Relaxed structures: V3Te2Se

In V3Te2Se, every V atom was replaced by Cr, Fe or Ta. Each began in the structure of V3Te2Se, and the atoms and the lattice relaxed within its symmetry.

Cr3Te2Se (P-6m2), held on the lattice of V3Te2Se, spin-polarized, relaxed in PBEsol (VASP):
{"group": "P-6m2", "cell": {"a": 3.514, "c": 10.453}, "sites": [["Cr", "1b", 0, 0, 0.5], ["Cr", "2h", "1/3", "2/3", 0.1409], ["Se", "1a", 0, 0, 0], ["Te", "2i", "2/3", "1/3", 0.3143]]}
